Relaxed structures from a DFT study of gaseous Si(nPr)F3; name: trifluoro(propyl)silane

They can include metastable forms and fragments. An ion may have rearranged or come apart. Learned potentials proposed many of the starting structures.

The neutral form of Si(nPr)F3 (3 C, 3 F, 7 H and 1 Si atoms, singlet), relaxed in ωB97X-D3(BJ):
14
pbc="F F F"
Si -1.653 -1.278 0.39
C 1.616 1.256 -0.393
C 0.324 0.47 -0.61
C -0.101 -0.331 0.633
H 2.452 0.581 -0.142
H 1.898 1.82 -1.296
H 1.508 1.975 0.435
H 0.447 -0.217 -1.464
H -0.487 1.163 -0.893
H 0.691 -1.042 0.925
H -0.243 0.341 1.497
F -1.521 -2.323 -0.796
F -2.869 -0.325 0.028
F -2.063 -2.091 1.687

The cation of Si(nPr)F3 (3 C, 3 F, 7 H and 1 Si atoms, charge +1, doublet), relaxed in ωB97X-D3(BJ):
14
pbc="F F F"
Si 2.08 -0.044 0.431
C -1.974 0.047 -0.438
C -0.388 -0.157 -0.663
C 0.11 0.165 0.696
H -2.21 1.086 -0.176
H -2.361 -0.198 -1.443
H -2.367 -0.653 0.309
H -0.07 0.546 -1.446
H -0.224 -1.198 -0.973
H -0.082 -0.563 1.502
H 0.057 1.214 1.032
F 2.657 0.258 1.842
F 2.474 1.008 -0.642
F 2.298 -1.512 -0.031

The anion of Si(nPr)F3 (3 C, 3 F, 7 H and 1 Si atoms, charge -1, doublet), relaxed in ωB97X-D3(BJ):
14
pbc="F F F"
Si -1.651 -1.513 0.399
C 1.559 1.26 -0.377
C 0.339 0.364 -0.616
C -0.081 -0.448 0.611
H 2.436 0.66 -0.076
H 1.837 1.832 -1.28
H 1.366 1.984 0.434
H 0.542 -0.323 -1.454
H -0.512 0.986 -0.947
H 0.749 -1.105 0.931
H -0.278 0.226 1.466
F -1.44 -1.888 -1.256
F -2.858 -0.42 0.097
F -2.01 -1.614 2.067
